Relaxed surfaces of LiSbO2 (C2/c)

Miller indices refer to the conventional cell with roughly a = 5.4 Å, b = 8.2 Å, c = 5.3 Å, beta = 98.2°. A slab's termination, or an adsorbate's site, needn't be the most stable one. Unless it was free, the lattice is the bulk crystal's, which may come from another functional.

A (010) slab (6 Li, 12 O and 6 Sb atoms), relaxed in r2SCAN:
24
Lattice="5.2432 0 0 0.8369 5.2737 0 0 0 25.3231" pbc="T T F"
Sb 3.932 0 7.126
Li 1.729 2.637 7.659
O 0.33 1.227 7.767
O 3.129 4.047 7.767
O 2.947 1.216 8.361
O 5.754 4.058 8.361
Li 4.351 2.637 8.54
Sb 1.311 0 8.989
Sb 4.351 2.637 11.734
Li 1.311 0 12.188
O 2.72 1.417 12.369
O 0.739 3.857 12.369
O 5.342 1.417 12.954
O 3.36 3.857 12.954
Li 3.932 0 13.135
Sb 1.729 2.637 13.589
Sb 3.932 0 16.334
Li 1.729 2.637 16.783
O 0.326 1.216 16.962
O 3.133 4.058 16.962
O 2.952 1.227 17.556
O 5.75 4.047 17.556
Li 4.351 2.637 17.664
Sb 1.311 0 18.197
